Relaxed structures from a DFT study of a free-standing (001) film of 6 cation layers cut from polar orthorhombic (Pca21) ZrO2; polar axis c, with 4 H2O taken up on each face per 27 Å² cell, faces named by its polarization as cut

They can include metastable forms, forms that only their symmetry keeps from distorting, and reference structures, such as a clean host or a free molecule. Many lattices were held, and may come from another functional. Learned potentials proposed many of the starting structures, and made any amorphous part.

A film (16 H, 32 O and 12 Zr atoms), relaxed in r2SCAN+rVV10:
60
Lattice="5.0622 0 0 0 5.2732 0 0 0 35.3" pbc="T T F"
H 2.424 2.614 6.995
O 3.267 2.745 7.439
H 3.663 1.843 7.508
H 4.03 4.627 7.548
O 4.258 0.242 7.862
H 4.605 0.109 8.782
H 2.475 0.413 9.194
H 2.95 3.097 9.191
O 2.182 0.593 10.096
H 0.978 1.766 10.227
O 2.914 3.234 10.156
H 4.084 4.361 10.378
O 0.317 2.45 10.476
O 4.75 5.09 10.468
Zr 3.668 1.553 11.399
Zr 1.412 4.166 11.369
O 2.361 2.608 12.542
O 2.705 5.241 12.523
O 4.911 1.179 13
O 0.146 3.816 12.978
Zr 1.088 2.3 14.156
Zr 3.971 4.93 14.15
O 2.521 1.07 15.132
O 2.535 3.708 15.136
O 0 0.869 15.547
O 5.054 3.507 15.54
Zr 3.606 2.281 16.518
Zr 1.451 4.92 16.519
O 2.752 0.694 17.67
O 2.304 3.33 17.669
O 4.837 2.08 18.175
O 0.22 4.716 18.175
Zr 3.983 0.494 19.327
Zr 1.074 3.131 19.326
O 2.523 1.903 20.298
O 2.534 4.539 20.298
O 0.006 1.705 20.714
O 5.051 4.342 20.714
Zr 1.443 0.476 21.69
Zr 3.614 3.112 21.69
O 2.699 1.572 22.848
O 2.358 4.209 22.848
O 0.182 0.187 23.323
O 4.876 2.823 23.322
Zr 3.946 1.249 24.47
Zr 1.11 3.886 24.47
O 2.217 0.336 25.371
O 2.84 2.973 25.37
H 1.529 1.031 25.491
H 3.528 3.668 25.49
O 0.358 2.224 25.714
O 4.699 4.861 25.714
H 0.554 2.224 26.669
H 4.502 4.861 26.669
H 2.463 2.57 27.077
H 2.598 5.207 27.079
O 2.006 2.485 27.943
O 3.057 5.121 27.943
H 2.332 1.642 28.304
H 2.733 4.278 28.305

A film (16 H, 32 O and 12 Zr atoms), relaxed in r2SCAN+rVV10:
60
Lattice="5.0622 0 0 0 5.2732 0 0 0 35.4" pbc="T T F"
H 2.437 2.624 7.012
H 3.676 1.854 7.527
O 3.28 2.755 7.458
H 4.044 4.638 7.566
O 4.275 0.252 7.88
H 4.617 0.12 8.802
H 2.48 0.424 9.213
H 2.958 3.108 9.21
O 2.189 0.603 10.115
H 0.984 1.777 10.246
O 2.92 3.245 10.176
H 4.09 4.371 10.397
O 0.323 2.461 10.496
O 4.756 5.1 10.487
Zr 3.674 1.562 11.419
Zr 1.417 4.177 11.389
O 2.71 5.252 12.543
O 2.368 2.619 12.562
O 4.917 1.188 13.02
O 0.152 3.825 12.998
Zr 1.095 2.308 14.175
Zr 3.977 4.938 14.17
O 2.528 1.079 15.152
O 2.542 3.716 15.156
O 0.007 0.876 15.566
O 5.061 3.514 15.559
Zr 3.613 2.289 16.539
Zr 1.458 4.928 16.539
O 2.755 0.705 17.691
O 2.315 3.34 17.69
O 4.847 2.081 18.191
O 0.223 4.717 18.192
Zr 3.99 0.497 19.344
Zr 1.082 3.133 19.344
O 2.532 1.908 20.316
O 2.541 4.544 20.315
O 0.014 1.707 20.729
O 5.06 4.344 20.73
Zr 1.45 0.479 21.706
Zr 3.624 3.115 21.706
O 2.705 1.576 22.864
O 2.37 4.214 22.863
O 0.186 0.18 23.334
O 4.89 2.816 23.334
Zr 3.953 1.246 24.482
Zr 1.124 3.883 24.482
O 2.221 0.333 25.378
O 2.856 2.97 25.375
H 1.536 1.03 25.511
H 3.542 3.668 25.507
O 0.374 2.213 25.729
O 4.703 4.85 25.727
H 0.526 2.259 26.689
H 4.547 4.897 26.687
H 2.471 2.614 27.086
H 2.621 5.249 27.09
O 2.058 2.497 27.969
O 3.051 5.137 27.965
H 2.86 0.72 28.384
H 2.255 3.352 28.388

A film (16 H, 32 O and 12 Zr atoms), relaxed in r2SCAN+rVV10:
60
Lattice="5.0622 0 0 0 5.2732 0 0 0 35.4" pbc="T T F"
H 2.453 2.594 7.016
H 3.69 1.829 7.543
O 3.289 2.729 7.472
H 4.056 4.617 7.574
O 4.292 0.23 7.889
H 4.616 0.094 8.818
H 2.451 0.389 9.22
H 2.946 3.074 9.219
O 2.166 0.565 10.125
O 2.899 3.206 10.185
H 0.962 1.739 10.258
H 4.068 4.335 10.409
O 0.301 2.423 10.506
O 4.735 5.063 10.501
Zr 3.651 1.525 11.428
Zr 1.396 4.137 11.4
O 2.341 2.579 12.571
O 2.69 5.213 12.552
O 4.89 1.162 13.035
O 0.133 3.798 13.012
Zr 1.07 2.282 14.189
Zr 3.954 4.912 14.183
O 2.505 1.051 15.164
O 2.518 3.689 15.168
O 5.046 0.852 15.581
O 5.037 3.491 15.574
Zr 3.589 2.264 16.552
Zr 1.435 4.903 16.552
O 2.734 0.681 17.704
O 2.288 3.317 17.704
O 4.82 2.069 18.208
O 0.202 4.704 18.207
Zr 3.967 0.484 19.36
Zr 1.057 3.123 19.36
O 2.508 1.896 20.338
O 2.515 4.535 20.331
O 5.051 1.699 20.744
O 5.035 4.335 20.745
Zr 1.425 0.476 21.726
Zr 3.6 3.106 21.723
O 2.659 1.589 22.902
O 2.358 4.221 22.879
O 0.15 0.166 23.344
O 4.863 2.802 23.344
Zr 3.93 1.234 24.512
Zr 1.109 3.862 24.478
O 2.2 0.317 25.389
O 2.831 2.962 25.442
H 1.523 1.034 25.459
H 3.509 3.657 25.632
O 0.359 2.186 25.72
O 4.687 4.821 25.761
H 0.551 2.235 26.677
H 4.981 4.968 26.679
H 1.888 5.242 27.143
H 2.381 2.611 27.23
O 1.824 2.498 28.028
O 1.354 5.131 27.96
H 1.668 3.415 28.328
H 1.449 0.729 28.384
